Relaxed crystal structures

YCdTl (P-62m), no spin, relaxed in r2SCAN:
{"group": "P-62m", "cell": {"a": 7.555, "c": 4.595}, "sites": [["Y", "3f", 0.4273, 0, 0], ["Cd", "3g", 0.7524, 0, 0.5], ["Tl", "1a", 0, 0, 0], ["Tl", "2d", "1/3", "2/3", 0.5]]}

NdAg2Si2 (I4/mmm), relaxed in r2SCAN:
{"group": "I4/mmm", "cell": {"a": 4.235, "c": 10.653}, "sites": [["Nd", "2a", 0, 0, 0], ["Ag", "4d", 0, 0.5, 0.25], ["Si", "4e", 0, 0, 0.391]]}
